Relaxed surfaces of SrZn11 (I41/amd)

Miller indices refer to the conventional cell with roughly a = 10.7 Å, c = 6.9 Å. A slab's termination, or an adsorbate's site, needn't be the most stable one. Unless it was free, the lattice is the bulk crystal's, which may come from another functional.

A (210) slab (6 Sr and 66 Zn atoms), relaxed in RPBE with the first 30 atoms held:
72
Lattice="7.0067 0 0 0 24.4095 0 0 0 22.7228" pbc="T T F"
Zn 3.015 9.527 9.941
Zn 0.488 21.732 9.941
Zn 3.503 4.882 10.141
Zn 0 17.087 10.141
Zn 3.992 0.237 10.34
Zn 6.518 12.442 10.34
Zn 1.263 3.861 11.125
Zn 2.24 16.066 11.125
Zn 5.743 9.938 11.175
Zn 3.992 12.018 11.187
Zn 4.767 22.143 11.175
Zn 6.518 24.223 11.187
Zn 1.752 1.22 11.361
Sr 0.876 7.323 11.361
Zn 4.379 7.323 11.361
Zn 1.752 13.425 11.361
Sr 2.628 19.528 11.361
Zn 6.131 19.528 11.361
Zn 3.992 2.627 11.536
Zn 5.743 4.708 11.548
Zn 6.518 14.832 11.536
Zn 4.767 16.912 11.548
Zn 1.263 10.785 11.598
Zn 2.24 22.989 11.598
Zn 6.518 2.204 12.382
Zn 3.992 14.409 12.382
Zn 3.503 9.764 12.582
Zn 0 21.969 12.582
Zn 3.015 5.119 12.781
Zn 0.488 17.323 12.781
Zn 3.462 0.395 7.809
Zn 2.82 19.809 8.143
Zn 0.712 7.684 8.176
Zn 5.681 23.422 8.6
Zn 1.253 5.059 8.69
Zn 3.198 7.06 8.736
Zn 4.773 11.185 8.719
Zn 2.26 17.245 8.704
Zn 0.304 19.269 8.717
Sr 6.042 2.493 8.838
Zn 5.307 8.578 8.815
Zn 5.193 20.787 8.817
Zn 2.435 2.537 8.893
Zn 0.392 10.213 8.911
Sr 4.5 14.69 8.871
Zn 3.025 22.317 8.867
Zn 1.18 24.252 8.945
Zn 5.711 5.96 9.032
Zn 2.215 12.125 8.958
Zn 1.176 14.66 9.035
Zn 4.831 18.142 8.991
Zn 5.711 8.686 13.691
Zn 4.831 20.913 13.732
Zn 1.176 24.395 13.688
Zn 2.215 2.521 13.765
Zn 0.392 4.432 13.812
Zn 2.435 12.109 13.83
Zn 1.18 14.803 13.778
Zn 5.307 6.068 13.908
Sr 6.042 12.152 13.885
Zn 3.025 16.738 13.855
Zn 5.193 18.269 13.906
Sr 4.5 24.365 13.851
Zn 4.773 3.46 14.004
Zn 3.198 7.586 13.987
Zn 1.253 9.586 14.032
Zn 0.304 19.787 14.006
Zn 2.26 21.81 14.019
Zn 5.681 15.633 14.123
Zn 0.712 6.962 14.546
Zn 2.82 19.246 14.58
Zn 3.462 14.251 14.913

A (210) slab (6 Sr and 66 Zn atoms), relaxed in RPBE with the first 45 atoms held:
72
Lattice="7.0067 0 0 0 24.4095 0 0 0 22.7228" pbc="T T F"
Zn 3.462 0.395 6.559
Zn 0.712 7.684 6.926
Zn 2.82 19.809 6.893
Zn 1.253 5.059 7.44
Zn 5.681 23.422 7.35
Zn 3.198 7.06 7.486
Zn 4.773 11.185 7.469
Zn 2.26 17.245 7.454
Zn 0.304 19.269 7.467
Zn 2.435 2.537 7.643
Sr 6.042 2.493 7.588
Zn 5.307 8.578 7.565
Sr 4.5 14.69 7.621
Zn 5.193 20.787 7.567
Zn 3.025 22.317 7.617
Zn 0.392 10.213 7.661
Zn 2.215 12.125 7.708
Zn 4.831 18.142 7.741
Zn 1.18 24.252 7.695
Zn 5.711 5.96 7.782
Zn 1.176 14.66 7.785
Zn 3.015 9.527 8.691
Zn 0.488 21.732 8.691
Zn 3.503 4.882 8.891
Zn 0 17.087 8.891
Zn 3.992 0.237 9.09
Zn 6.518 12.442 9.09
Zn 1.263 3.861 9.875
Zn 5.743 9.938 9.925
Zn 3.992 12.018 9.937
Zn 2.24 16.066 9.875
Zn 4.767 22.143 9.925
Zn 6.518 24.223 9.937
Zn 1.752 1.22 10.111
Sr 0.876 7.323 10.111
Zn 4.379 7.323 10.111
Zn 1.752 13.425 10.111
Sr 2.628 19.528 10.111
Zn 6.131 19.528 10.111
Zn 3.992 2.627 10.286
Zn 5.743 4.708 10.298
Zn 1.263 10.785 10.348
Zn 6.518 14.832 10.286
Zn 4.767 16.912 10.298
Zn 2.24 22.989 10.348
Zn 4.019 14.407 10.927
Zn 6.586 2.151 11.354
Zn 3.578 9.915 11.535
Zn 6.894 22.146 11.571
Zn 0.505 17.35 11.846
Zn 1.135 0.017 12.465
Zn 2.178 2.526 12.506
Zn 5.733 8.691 12.462
Zn 1.18 14.786 12.506
Zn 4.758 20.935 12.532
Zn 0.231 4.411 12.626
Zn 5.21 6.093 12.619
Zn 2.428 12.142 12.591
Sr 6.044 12.169 12.627
Zn 3.045 16.717 12.579
Zn 5.141 18.303 12.632
Sr 4.444 24.366 12.612
Zn 4.721 3.466 12.725
Zn 2.723 5.138 12.661
Zn 0.237 19.864 12.75
Zn 3.186 7.708 12.774
Zn 1.236 9.593 12.763
Zn 5.65 15.642 12.849
Zn 2.223 21.803 12.767
Zn 0.657 6.955 13.292
Zn 2.735 19.214 13.312
Zn 3.505 14.262 13.551

A (210) slab with H added as an adsorbate (1 H, 6 Sr and 66 Zn atoms), relaxed in RPBE with the first 45 atoms held:
73
Lattice="7.0067 0 0 0 24.4095 0 0 0 22.7228" pbc="T T F"
Zn 3.462 0.395 6.559
Zn 0.712 7.684 6.926
Zn 2.82 19.809 6.893
Zn 1.253 5.059 7.44
Zn 5.681 23.422 7.35
Zn 3.198 7.06 7.486
Zn 4.773 11.185 7.469
Zn 2.26 17.245 7.454
Zn 0.304 19.269 7.467
Zn 2.435 2.537 7.643
Sr 6.042 2.493 7.588
Zn 5.307 8.578 7.565
Sr 4.5 14.69 7.621
Zn 5.193 20.787 7.567
Zn 3.025 22.317 7.617
Zn 0.392 10.213 7.661
Zn 2.215 12.125 7.708
Zn 4.831 18.142 7.741
Zn 1.18 24.252 7.695
Zn 5.711 5.96 7.782
Zn 1.176 14.66 7.785
Zn 3.015 9.527 8.691
Zn 0.488 21.732 8.691
Zn 3.503 4.882 8.891
Zn 0 17.087 8.891
Zn 3.992 0.237 9.09
Zn 6.518 12.442 9.09
Zn 1.263 3.861 9.875
Zn 5.743 9.938 9.925
Zn 3.992 12.018 9.937
Zn 2.24 16.066 9.875
Zn 4.767 22.143 9.925
Zn 6.518 24.223 9.937
Zn 1.752 1.22 10.111
Sr 0.876 7.323 10.111
Zn 4.379 7.323 10.111
Zn 1.752 13.425 10.111
Sr 2.628 19.528 10.111
Zn 6.131 19.528 10.111
Zn 3.992 2.627 10.286
Zn 5.743 4.708 10.298
Zn 1.263 10.785 10.348
Zn 6.518 14.832 10.286
Zn 4.767 16.912 10.298
Zn 2.24 22.989 10.348
Zn 4.027 14.438 10.902
Zn 6.575 2.161 11.336
Zn 3.538 9.914 11.495
Zn 6.887 22.157 11.582
Zn 0.547 17.337 11.955
Zn 5.66 8.615 12.356
Zn 1.127 0.017 12.454
Zn 2.167 2.516 12.487
Zn 2.692 5.139 12.532
Zn 1.206 14.771 12.492
Zn 4.761 20.913 12.51
Zn 0.212 4.399 12.622
Zn 5.171 6.057 12.63
Zn 2.446 12.149 12.641
Sr 6.058 12.138 12.636
Zn 3.086 16.675 12.577
Zn 5.15 18.291 12.618
Sr 4.442 24.36 12.607
Zn 4.689 3.457 12.715
Zn 1.158 9.507 12.724
Zn 0.238 19.863 12.736
Zn 3.149 7.699 12.78
Zn 5.674 15.622 12.83
Zn 2.225 21.782 12.751
Zn 0.613 6.912 13.298
Zn 2.725 19.161 13.287
H 1.114 11 13.6
Zn 3.543 14.238 13.564

A (210) slab with H added as an adsorbate (1 H, 6 Sr and 66 Zn atoms), relaxed in RPBE with the first 45 atoms held:
73
Lattice="7.0067 0 0 0 24.4095 0 0 0 22.7228" pbc="T T F"
Zn 3.462 0.395 6.559
Zn 0.712 7.684 6.926
Zn 2.82 19.809 6.893
Zn 1.253 5.059 7.44
Zn 5.681 23.422 7.35
Zn 3.198 7.06 7.486
Zn 4.773 11.185 7.469
Zn 2.26 17.245 7.454
Zn 0.304 19.269 7.467
Zn 2.435 2.537 7.643
Sr 6.042 2.493 7.588
Zn 5.307 8.578 7.565
Sr 4.5 14.69 7.621
Zn 5.193 20.787 7.567
Zn 3.025 22.317 7.617
Zn 0.392 10.213 7.661
Zn 2.215 12.125 7.708
Zn 4.831 18.142 7.741
Zn 1.18 24.252 7.695
Zn 5.711 5.96 7.782
Zn 1.176 14.66 7.785
Zn 3.015 9.527 8.691
Zn 0.488 21.732 8.691
Zn 3.503 4.882 8.891
Zn 0 17.087 8.891
Zn 3.992 0.237 9.09
Zn 6.518 12.442 9.09
Zn 1.263 3.861 9.875
Zn 5.743 9.938 9.925
Zn 3.992 12.018 9.937
Zn 2.24 16.066 9.875
Zn 4.767 22.143 9.925
Zn 6.518 24.223 9.937
Zn 1.752 1.22 10.111
Sr 0.876 7.323 10.111
Zn 4.379 7.323 10.111
Zn 1.752 13.425 10.111
Sr 2.628 19.528 10.111
Zn 6.131 19.528 10.111
Zn 3.992 2.627 10.286
Zn 5.743 4.708 10.298
Zn 1.263 10.785 10.348
Zn 6.518 14.832 10.286
Zn 4.767 16.912 10.298
Zn 2.24 22.989 10.348
Zn 4.037 14.435 10.916
Zn 6.572 2.159 11.326
Zn 3.524 9.925 11.555
Zn 6.888 22.165 11.582
Zn 0.551 17.352 11.927
Zn 5.637 8.546 12.276
Zn 2.61 12.268 12.434
Zn 1.128 0.013 12.454
Zn 2.149 2.5 12.499
Zn 1.233 14.79 12.501
Zn 4.772 20.926 12.511
Zn 0.18 4.367 12.648
Zn 2.653 5.11 12.639
Zn 3.093 16.714 12.564
Zn 5.161 18.308 12.615
Sr 4.441 24.361 12.609
Zn 4.664 3.435 12.716
Zn 5.127 6.016 12.652
Sr 6.123 12.137 12.675
Zn 0.251 19.874 12.73
Zn 3.111 7.681 12.787
Zn 1.14 9.506 12.76
Zn 5.704 15.644 12.835
Zn 2.23 21.793 12.755
Zn 0.575 6.884 13.262
Zn 2.743 19.193 13.291
Zn 3.57 14.309 13.599
H 0.622 10.598 13.879

A (210) slab with OH added as an adsorbate (1 H, 1 O, 6 Sr and 66 Zn atoms), relaxed in RPBE with the first 45 atoms held:
74
Lattice="7.0067 0 0 0 24.4095 0 0 0 22.7228" pbc="T T F"
Zn 3.462 0.395 6.559
Zn 0.712 7.684 6.926
Zn 2.82 19.809 6.893
Zn 1.253 5.059 7.44
Zn 5.681 23.422 7.35
Zn 3.198 7.06 7.486
Zn 4.773 11.185 7.469
Zn 2.26 17.245 7.454
Zn 0.304 19.269 7.467
Zn 2.435 2.537 7.643
Sr 6.042 2.493 7.588
Zn 5.307 8.578 7.565
Sr 4.5 14.69 7.621
Zn 5.193 20.787 7.567
Zn 3.025 22.317 7.617
Zn 0.392 10.213 7.661
Zn 2.215 12.125 7.708
Zn 4.831 18.142 7.741
Zn 1.18 24.252 7.695
Zn 5.711 5.96 7.782
Zn 1.176 14.66 7.785
Zn 3.015 9.527 8.691
Zn 0.488 21.732 8.691
Zn 3.503 4.882 8.891
Zn 0 17.087 8.891
Zn 3.992 0.237 9.09
Zn 6.518 12.442 9.09
Zn 1.263 3.861 9.875
Zn 5.743 9.938 9.925
Zn 3.992 12.018 9.937
Zn 2.24 16.066 9.875
Zn 4.767 22.143 9.925
Zn 6.518 24.223 9.937
Zn 1.752 1.22 10.111
Sr 0.876 7.323 10.111
Zn 4.379 7.323 10.111
Zn 1.752 13.425 10.111
Sr 2.628 19.528 10.111
Zn 6.131 19.528 10.111
Zn 3.992 2.627 10.286
Zn 5.743 4.708 10.298
Zn 1.263 10.785 10.348
Zn 6.518 14.832 10.286
Zn 4.767 16.912 10.298
Zn 2.24 22.989 10.348
Zn 4.038 14.438 10.92
Zn 6.565 2.155 11.305
Zn 3.52 9.93 11.576
Zn 6.889 22.158 11.574
Zn 0.533 17.36 11.885
Zn 5.628 8.499 12.25
Zn 2.66 5.084 12.421
Zn 2.649 12.307 12.412
Zn 1.134 -0.001 12.452
Zn 2.147 2.472 12.51
Zn 1.23 14.812 12.478
Zn 4.769 20.93 12.513
Zn 3.078 16.74 12.558
Zn 5.156 18.314 12.621
Sr 4.447 24.354 12.612
Zn 4.66 3.406 12.727
Zn 0.182 4.31 12.688
Zn 5.144 5.972 12.68
Zn 3.133 7.627 12.749
Zn 1.137 9.401 12.741
Zn 0.248 19.872 12.738
Sr 6.122 12.136 12.769
Zn 5.694 15.653 12.83
Zn 2.225 21.799 12.761
Zn 0.6 6.803 13.256
Zn 2.743 19.213 13.3
Zn 3.55 14.35 13.612
O 0.451 10.719 14.126
H 1.064 10.807 14.87

A (210) slab with N added as an adsorbate (1 N, 6 Sr and 66 Zn atoms), relaxed in RPBE with the first 45 atoms held:
73
Lattice="7.0067 0 0 0 24.4095 0 0 0 22.7228" pbc="T T F"
Zn 3.462 0.395 6.559
Zn 0.712 7.684 6.926
Zn 2.82 19.809 6.893
Zn 1.253 5.059 7.44
Zn 5.681 23.422 7.35
Zn 3.198 7.06 7.486
Zn 4.773 11.185 7.469
Zn 2.26 17.245 7.454
Zn 0.304 19.269 7.467
Zn 2.435 2.537 7.643
Sr 6.042 2.493 7.588
Zn 5.307 8.578 7.565
Sr 4.5 14.69 7.621
Zn 5.193 20.787 7.567
Zn 3.025 22.317 7.617
Zn 0.392 10.213 7.661
Zn 2.215 12.125 7.708
Zn 4.831 18.142 7.741
Zn 1.18 24.252 7.695
Zn 5.711 5.96 7.782
Zn 1.176 14.66 7.785
Zn 3.015 9.527 8.691
Zn 0.488 21.732 8.691
Zn 3.503 4.882 8.891
Zn 0 17.087 8.891
Zn 3.992 0.237 9.09
Zn 6.518 12.442 9.09
Zn 1.263 3.861 9.875
Zn 5.743 9.938 9.925
Zn 3.992 12.018 9.937
Zn 2.24 16.066 9.875
Zn 4.767 22.143 9.925
Zn 6.518 24.223 9.937
Zn 1.752 1.22 10.111
Sr 0.876 7.323 10.111
Zn 4.379 7.323 10.111
Zn 1.752 13.425 10.111
Sr 2.628 19.528 10.111
Zn 6.131 19.528 10.111
Zn 3.992 2.627 10.286
Zn 5.743 4.708 10.298
Zn 1.263 10.785 10.348
Zn 6.518 14.832 10.286
Zn 4.767 16.912 10.298
Zn 2.24 22.989 10.348
Zn 4.034 14.411 10.986
Zn 6.567 2.148 11.31
Zn 6.905 22.173 11.549
Zn 0.548 17.437 11.87
Zn 3.501 10.125 11.964
Zn 2.716 5.065 12.165
Zn 5.543 8.6 12.373
N 1.582 10.988 12.4
Zn 1.142 0.022 12.457
Zn 2.164 2.475 12.516
Zn 1.276 14.939 12.521
Zn 3.099 16.861 12.5
Zn 4.774 20.989 12.499
Zn 0.22 4.324 12.632
Zn 5.183 6.003 12.636
Sr 6.311 12.165 12.6
Zn 5.185 18.39 12.605
Sr 4.448 24.38 12.619
Zn 4.688 3.42 12.723
Zn 3.156 7.589 12.697
Zn 2.643 12.615 12.727
Zn 5.763 15.739 12.838
Zn 0.271 19.929 12.753
Zn 2.222 21.852 12.773
Zn 1.005 9.211 12.947
Zn 0.622 6.743 13.292
Zn 2.772 19.308 13.314
Zn 3.664 14.618 13.719

A (210) slab with N added as an adsorbate (1 N, 6 Sr and 66 Zn atoms), relaxed in RPBE with the first 45 atoms held:
73
Lattice="7.0067 0 0 0 24.4095 0 0 0 22.7228" pbc="T T F"
Zn 3.462 0.395 6.559
Zn 0.712 7.684 6.926
Zn 2.82 19.809 6.893
Zn 1.253 5.059 7.44
Zn 5.681 23.422 7.35
Zn 3.198 7.06 7.486
Zn 4.773 11.185 7.469
Zn 2.26 17.245 7.454
Zn 0.304 19.269 7.467
Zn 2.435 2.537 7.643
Sr 6.042 2.493 7.588
Zn 5.307 8.578 7.565
Sr 4.5 14.69 7.621
Zn 5.193 20.787 7.567
Zn 3.025 22.317 7.617
Zn 0.392 10.213 7.661
Zn 2.215 12.125 7.708
Zn 4.831 18.142 7.741
Zn 1.18 24.252 7.695
Zn 5.711 5.96 7.782
Zn 1.176 14.66 7.785
Zn 3.015 9.527 8.691
Zn 0.488 21.732 8.691
Zn 3.503 4.882 8.891
Zn 0 17.087 8.891
Zn 3.992 0.237 9.09
Zn 6.518 12.442 9.09
Zn 1.263 3.861 9.875
Zn 5.743 9.938 9.925
Zn 3.992 12.018 9.937
Zn 2.24 16.066 9.875
Zn 4.767 22.143 9.925
Zn 6.518 24.223 9.937
Zn 1.752 1.22 10.111
Sr 0.876 7.323 10.111
Zn 4.379 7.323 10.111
Zn 1.752 13.425 10.111
Sr 2.628 19.528 10.111
Zn 6.131 19.528 10.111
Zn 3.992 2.627 10.286
Zn 5.743 4.708 10.298
Zn 1.263 10.785 10.348
Zn 6.518 14.832 10.286
Zn 4.767 16.912 10.298
Zn 2.24 22.989 10.348
Zn 4.051 14.379 10.944
Zn 6.585 2.149 11.32
Zn 3.641 9.878 11.546
Zn 6.875 22.164 11.567
Zn 0.379 17.408 11.828
Zn 1.127 0.037 12.458
Zn 2.197 2.499 12.498
Zn 5.762 8.669 12.497
Zn 2.53 11.945 12.505
Zn 2.948 16.848 12.489
Zn 0.251 4.369 12.614
Zn 2.749 5.097 12.626
Zn 0.965 15.024 12.577
Zn 5.059 18.383 12.621
Zn 4.739 20.994 12.55
Sr 4.439 24.373 12.601
Zn 4.743 3.434 12.725
Zn 5.247 6.055 12.654
Zn 3.225 7.643 12.74
Zn 1.268 9.447 12.692
Sr 6.347 12.3 12.849
Zn 0.206 19.894 12.759
Zn 2.186 21.851 12.787
Zn 5.417 15.724 12.855
Zn 0.702 6.872 13.301
Zn 2.692 19.304 13.346
N 1.576 13.36 13.483
Zn 3.323 14.323 13.57

A (210) slab (6 Sr and 66 Zn atoms), relaxed in RPBE with the first 45 atoms held:
72
Lattice="7.0067 0 0 0 24.4095 0 0 0 22.7228" pbc="T T F"
Zn 3.462 0.395 6.559
Zn 0.712 7.684 6.926
Zn 2.82 19.809 6.893
Zn 1.253 5.059 7.44
Zn 5.681 23.422 7.35
Zn 3.198 7.06 7.486
Zn 4.773 11.185 7.469
Zn 2.26 17.245 7.454
Zn 0.304 19.269 7.467
Zn 2.435 2.537 7.643
Sr 6.042 2.493 7.588
Zn 5.307 8.578 7.565
Sr 4.5 14.69 7.621
Zn 5.193 20.787 7.567
Zn 3.025 22.317 7.617
Zn 0.392 10.213 7.661
Zn 2.215 12.125 7.708
Zn 4.831 18.142 7.741
Zn 1.18 24.252 7.695
Zn 5.711 5.96 7.782
Zn 1.176 14.66 7.785
Zn 3.015 9.527 8.691
Zn 0.488 21.732 8.691
Zn 3.503 4.882 8.891
Zn 0 17.087 8.891
Zn 3.992 0.237 9.09
Zn 6.518 12.442 9.09
Zn 1.263 3.861 9.875
Zn 5.743 9.938 9.925
Zn 3.992 12.018 9.937
Zn 2.24 16.066 9.875
Zn 4.767 22.143 9.925
Zn 6.518 24.223 9.937
Zn 1.752 1.22 10.111
Sr 0.876 7.323 10.111
Zn 4.379 7.323 10.111
Zn 1.752 13.425 10.111
Sr 2.628 19.528 10.111
Zn 6.131 19.528 10.111
Zn 3.992 2.627 10.286
Zn 5.743 4.708 10.298
Zn 1.263 10.785 10.348
Zn 6.518 14.832 10.286
Zn 4.767 16.912 10.298
Zn 2.24 22.989 10.348
Zn 4.019 14.416 10.915
Zn 6.584 2.162 11.335
Zn 3.582 9.926 11.545
Zn 6.889 22.157 11.576
Zn 0.526 17.354 11.904
Zn 1.131 0.024 12.454
Zn 2.183 2.524 12.49
Zn 5.732 8.691 12.454
Zn 1.191 14.789 12.484
Zn 4.761 20.931 12.521
Zn 0.234 4.414 12.61
Zn 2.725 5.136 12.601
Zn 5.212 6.092 12.617
Zn 2.427 12.153 12.576
Sr 6.046 12.169 12.623
Zn 3.062 16.708 12.579
Zn 5.139 18.309 12.622
Sr 4.446 24.367 12.604
Zn 4.719 3.466 12.719
Zn 3.177 7.698 12.749
Zn 0.235 19.87 12.74
Zn 1.238 9.586 12.758
Zn 5.658 15.651 12.822
Zn 2.224 21.798 12.755
Zn 0.661 6.946 13.295
Zn 2.719 19.192 13.299
Zn 3.512 14.262 13.545

A (210) slab (10 Sr and 110 Zn atoms), relaxed in r2SCAN+rVV10:
120
Lattice="6.7683 0 0 0 23.5637 0 0 0 27.1818" pbc="T T F"
Zn 3.418 0.347 7.912
Zn 0.62 7.438 8.209
Zn 2.699 19.119 8.247
Zn 5.477 22.61 8.609
Sr 5.87 2.384 8.716
Zn 1.198 4.922 8.732
Zn 3.083 6.735 8.707
Zn 0.21 9.886 8.843
Zn 4.542 10.806 8.8
Sr 4.319 14.202 8.797
Zn 2.159 16.662 8.803
Zn 0.261 18.535 8.779
Zn 5.006 20.036 8.82
Zn 2.398 2.359 8.937
Zn 5.043 8.277 8.873
Zn 2.62 9.189 8.933
Zn 3 21.548 8.897
Zn 1.191 23.42 8.949
Zn 5.527 5.786 8.963
Zn 2.104 11.744 9.022
Zn 4.623 17.533 9.044
Zn 1.104 14.144 9.155
Zn 0.505 20.965 9.543
Zn 3.461 4.576 9.851
Zn 6.715 16.371 9.989
Zn 6.387 12.073 10.073
Zn 3.919 0.217 10.433
Zn 1.254 3.68 10.99
Zn 6.361 23.326 11.032
Zn 5.616 9.628 11.09
Zn 3.884 11.642 11.126
Zn 2.167 15.523 11.148
Zn 4.609 21.36 11.065
Zn 4.348 7.036 11.239
Zn 1.711 1.131 11.287
Zn 5.581 4.537 11.308
Sr 0.906 7.073 11.257
Zn 1.317 10.389 11.255
Sr 2.49 18.863 11.341
Zn 5.835 18.854 11.3
Zn 3.849 2.557 11.381
Zn 1.687 12.922 11.426
Zn 6.288 14.294 11.439
Zn 4.611 16.351 11.435
Zn 2.116 22.147 11.362
Zn 6.31 2.117 12.189
Zn 3.392 9.351 12.21
Zn 3.851 13.925 12.295
Zn 0.014 21.157 12.37
Zn 2.969 4.922 12.492
Zn 0.439 16.728 12.603
Zn 2.164 2.522 13.431
Zn 0.47 4.518 13.369
Zn 5.537 8.429 13.356
Zn 4.633 20.227 13.404
Zn 5.097 5.869 13.542
Zn 2.948 16.318 13.497
Zn 0.847 0 13.591
Sr 4.266 0 13.591
Zn 1.239 9.268 13.621
Zn 2.575 11.782 13.591
Sr 5.97 11.782 13.591
Zn 1.239 14.296 13.561
Zn 5.097 17.694 13.64
Zn 2.948 7.246 13.685
Zn 4.633 3.336 13.777
Zn 5.537 15.135 13.826
Zn 0.47 19.046 13.813
Zn 2.164 21.041 13.751
Zn 0.439 6.835 14.578
Zn 2.969 18.641 14.69
Zn 0.014 2.406 14.812
Zn 3.851 9.639 14.887
Zn 3.392 14.213 14.972
Zn 6.31 21.447 14.992
Zn 4.611 7.213 15.747
Zn 6.288 9.269 15.743
Zn 2.116 1.417 15.82
Sr 2.49 4.7 15.841
Zn 1.687 10.642 15.756
Zn 3.849 21.006 15.801
Zn 5.835 4.709 15.882
Zn 1.317 13.175 15.927
Sr 0.906 16.491 15.924
Zn 4.348 16.528 15.943
Zn 5.581 19.027 15.873
Zn 1.711 22.433 15.895
Zn 2.167 8.041 16.034
Zn 4.609 2.203 16.117
Zn 3.884 11.922 16.055
Zn 5.616 13.936 16.091
Zn 6.361 0.238 16.15
Zn 1.254 19.884 16.192
Zn 3.919 23.347 16.749
Zn 6.387 11.491 17.109
Zn 6.715 7.193 17.192
Zn 3.461 18.988 17.33
Zn 0.505 2.599 17.638
Zn 1.104 9.42 18.027
Zn 4.623 6.03 18.138
Zn 1.191 0.144 18.233
Zn 2.104 11.82 18.16
Zn 2.62 14.375 18.249
Zn 5.527 17.778 18.219
Zn 2.398 21.205 18.244
Zn 3 2.016 18.285
Zn 0.21 13.678 18.339
Zn 5.043 15.287 18.309
Zn 5.006 3.528 18.362
Zn 0.261 5.029 18.403
Zn 2.159 6.902 18.379
Sr 4.319 9.361 18.385
Zn 4.542 12.758 18.382
Zn 1.198 18.642 18.45
Zn 3.083 16.829 18.475
Sr 5.87 21.18 18.466
Zn 5.477 0.953 18.572
Zn 2.699 4.445 18.935
Zn 0.62 16.126 18.973
Zn 3.418 23.217 19.27

A (312) slab (10 Sr and 110 Zn atoms), relaxed in r2SCAN+rVV10 with the first 40 atoms held:
120
Lattice="8.184 0 0 2.5864 19.3393 0 0 0 27.2723" pbc="T T F"
Zn 6.435 3.455 11.536
Zn 9.51 11.493 11.524
Zn 2.667 13.989 11.571
Zn 4.011 4.434 11.71
Zn 3.952 11.718 11.796
Zn 7.842 9.598 12.108
Zn 6.329 16.996 12.332
Zn 1.993 5.817 12.449
Zn 6.085 5.817 12.449
Zn 8.427 13.976 12.565
Zn 4.328 2.035 12.79
Zn 2.62 19.255 13.102
Zn 8.158 7.199 13.188
Zn 3.905 16.984 13.326
Zn 2.659 0.14 13.374
Zn 5.735 8.178 13.362
Zn 5.621 10.789 13.548
Zn 6.785 1.964 13.636
Zn 8.131 4.381 13.636
Sr 2.639 9.216 13.636
Zn 8.078 11.633 13.636
Sr 5.332 14.051 13.636
Zn 8.025 18.886 13.636
Zn 2.351 12.478 13.725
Zn 2.726 3.787 13.899
Zn 4.066 6.283 13.946
Zn 2.237 15.089 13.91
Zn 7.997 16.067 14.084
Zn 5.352 4.012 14.17
Zn 1.057 1.892 14.483
Zn 7.728 9.291 14.707
Zn 5.979 17.45 14.823
Zn 10.071 17.45 14.823
Zn 1.643 6.27 14.94
Zn 8.314 13.669 15.164
Zn 4.019 11.549 15.476
Zn 3.96 18.833 15.563
Zn 7.134 0.472 15.736
Zn 5.305 9.278 15.701
Zn 6.645 11.774 15.748
Zn 0.895 1.877 8.064
Zn 3.357 10.018 8.06
Zn 9.572 17.284 8.261
Zn 5.361 15.306 8.439
Zn 8.012 15.385 8.526
Zn 2.826 3.241 8.633
Zn 8.556 4.272 8.553
Sr 5.483 5.296 8.745
Sr 8.222 10.092 8.737
Zn 6.734 13.182 8.656
Zn 8.49 6.74 8.777
Zn 2.71 7.692 8.778
Zn 3.922 17.318 8.815
Zn 5.176 8.562 8.943
Zn 2.725 0.376 8.982
Zn 2.661 14.962 8.954
Zn 5.54 0.012 9.071
Zn 5.235 11.231 9.131
Zn 6.894 2.318 9.16
Zn 2.715 12.155 9.271
Zn 6.522 17.394 9.337
Zn 10.689 19.328 9.303
Zn 2.393 5.42 9.881
Zn 8.88 13.486 9.953
Zn 4.546 2.285 10.091
Zn 4.701 13.531 10.173
Zn 6.82 7.619 10.613
Zn 2.902 9.703 10.57
Zn 6.795 14.946 10.843
Zn 8.117 5.329 10.968
Zn 1.247 7.833 10.975
Zn 4.355 15.89 11.031
Zn 4.029 7.237 11.18
Zn 6.822 12.089 11.238
Zn 4.184 18.464 11.16
Zn 6.671 19.306 11.243
Sr 1.362 2.391 11.319
Zn 5.386 9.666 11.263
Sr 9.405 16.907 11.282
Zn 6.554 0.824 11.367
Sr 4.047 1.535 16
Zn 6.971 3.073 15.964
Sr 6.741 6.348 15.994
Zn 9.353 11.176 16.036
Zn 2.596 13.605 16.011
Zn 1.23 3.958 16.057
Zn 3.735 4.78 16.124
Zn 3.961 16.059 16.112
Zn 3.621 7.359 16.27
Zn 6.735 15.447 16.295
Zn 8.056 17.916 16.254
Zn 1.17 8.328 16.427
Zn 5.08 13.578 16.706
Zn 9.359 15.662 16.66
Zn 0.93 1.568 17.022
Zn 3.273 9.73 17.115
Zn 7.268 9.785 17.324
Zn 5.632 17.968 17.423
Zn 1.415 5.901 17.849
Zn 5.338 3.845 18.029
Zn 5.252 11.131 17.996
Zn 6.691 1.647 18.231
Zn 2.746 12.045 18.156
Zn 2.629 3.543 18.338
Zn 7.931 4.001 18.272
Zn 5.279 8.29 18.313
Zn 2.816 14.738 18.326
Zn 3.969 5.904 18.495
Sr 7.944 13.197 18.534
Zn 5.282 15.625 18.484
Zn 7.698 16.583 18.479
Zn 9.41 10.086 18.624
Sr 2.58 18.046 18.599
Zn 7.678 19.123 18.576
Zn 8.104 7.861 18.732
Zn 2.787 0.864 18.831
Zn 2.57 7.951 18.849
Zn 6.46 6.004 19.032
Zn 4.628 13.292 19.215
Zn 0.778 2.067 19.512
